Relaxed structures from a DFT study of a 5-layer stack of WS2 in AbA CaC BcB CbC BcB stacking; sites lettered from the bottom, anions in capitals

They can include metastable forms, forms that only their symmetry keeps from distorting, and reference structures, such as a clean host or a free molecule. Many lattices were held, and may come from another functional.

A free-standing sheet (10 S and 5 W atoms), relaxed in r2SCAN+rVV10:
15
Lattice="2.7482 -1.5867 0 2.7482 1.5867 0 0 0 43" pbc="T T F"
S 0 0 7.428
W 1.832 0 8.993
S 0 0 10.557
S 3.664 0 13.683
W 0 0 15.248
S 3.664 0 16.812
S 1.832 0 19.929
W 3.664 0 21.494
S 1.832 0 23.059
S 3.664 0 26.185
W 1.832 0 27.75
S 3.664 0 29.315
S 1.832 0 32.45
W 3.664 0 34.015
S 1.832 0 35.58

A free-standing sheet (10 S and 5 W atoms), relaxed in rev-vdW-DF2:
15
Lattice="2.7455 -1.5851 0 2.7455 1.5851 0 0 0 43" pbc="T T F"
S 0 0 7.499
W 1.83 0 9.078
S 0 0 10.657
S 3.661 0 13.708
W 0 0 15.288
S 3.661 0 16.866
S 1.83 0 19.917
W 3.661 0 21.496
S 1.83 0 23.076
S 3.661 0 26.132
W 1.83 0 27.711
S 3.661 0 29.291
S 1.83 0 32.347
W 3.661 0 33.927
S 1.83 0 35.506

A free-standing sheet (10 S and 5 W atoms), relaxed in optB86b-vdW:
15
Lattice="2.7439 -1.5842 0 2.7439 1.5842 0 0 0 43" pbc="T T F"
S 0 0 7.463
W 1.829 0 9.042
S 0 0 10.622
S 3.659 0 13.688
W 0 0 15.269
S 3.659 0 16.848
S 1.829 0 19.914
W 3.659 0 21.494
S 1.829 0 23.075
S 3.659 0 26.149
W 1.829 0 27.73
S 3.659 0 29.31
S 1.829 0 32.385
W 3.659 0 33.966
S 1.829 0 35.545

A free-standing sheet (10 S and 5 W atoms), relaxed in LDA:
15
Lattice="2.7114 -1.5654 0 2.7114 1.5654 0 0 0 43" pbc="T T F"
S 0 0 7.786
W 1.808 0 9.351
S 0 0 10.916
S 3.615 0 13.853
W 0 0 15.419
S 3.615 0 16.985
S 1.808 0 19.926
W 3.615 0 21.492
S 1.808 0 23.059
S 3.615 0 26.012
W 1.808 0 27.578
S 3.615 0 29.145
S 1.808 0 32.094
W 3.615 0 33.661
S 1.808 0 35.225
